Relaxed surfaces of ScInS3 (R3m)

Miller indices refer to the conventional cell with roughly a = 3.9 Å, c = 27.3 Å. A slab's termination, or an adsorbate's site, needn't be the most stable one. Unless it was free, the lattice is the bulk crystal's, which may come from another functional.

A (11-20) slab (6 In, 18 S and 6 Sc atoms), relaxed in r2SCAN+rVV10:
30
Lattice="6.6432 0 0 2.2144 9.1348 0 0 0 24.4886" pbc="T T F"
S 4.215 2.469 7.114
S 6.672 5.868 7.114
S 0.136 0.083 7.465
In 4.679 4.697 7.682
Sc 2.107 1.292 7.924
Sc 5.537 1.16 9.25
In 7.753 5.285 9.191
S 3.42 6.164 9.248
S 0.993 2.827 9.531
S 5.527 9.103 9.532
S 6.63 0.012 11.246
S 4.385 2.752 11.188
S 6.67 6.262 11.245
In 4.439 5.168 11.321
Sc 2.172 1.249 11.421
Sc 5.494 1.249 13.068
S 3.308 0.012 13.243
In 7.76 5.168 13.167
S 3.348 6.262 13.244
S 1.064 2.752 13.301
S 4.315 2.827 14.958
S 8.848 9.103 14.957
Sc 2.215 1.16 15.239
S 6.742 6.164 15.241
In 4.432 5.285 15.298
Sc 5.428 1.292 16.565
In 1.358 4.697 16.807
S 3.458 0.083 17.023
S 0.893 2.469 17.374
S 3.351 5.868 17.375
